Relaxed crystal structures

BaSrTiO4 (P4/nmm), relaxed in HSE06:
{"group": "P4/nmm", "origin": 2, "cell": {"a": 3.94, "c": 12.937}, "sites": [["Ba", "2c", 0.25, 0.25, 0.1091], ["Sr", "2c", 0.25, 0.25, 0.3981], ["Ti", "2c", 0.25, 0.25, 0.739], ["O", "2c", 0.25, 0.25, 0.5888], ["O", "2c", 0.25, 0.25, 0.8926], ["O", "4f", 0.75, 0.25, 0.261]]}

SrCaTiO4 (Pbcm), relaxed in HSE06:
{"group": "Pbcm", "cell": {"a": 12.127, "b": 5.49, "c": 5.438}, "sites": [["Ca", "4d", 0.8989, 0.9797, 0.25], ["Sr", "4d", 0.6073, 0.0029, 0.25], ["Ti", "4d", 0.2393, -0.0005, 0.25], ["O", "4c", 0.2497, 0.25, 0], ["O", "4c", 0.2284, 0.75, 0], ["O", "4d", 0.0815, 0.0461, 0.25], ["O", "4d", 0.4033, 0.975, 0.25]]}
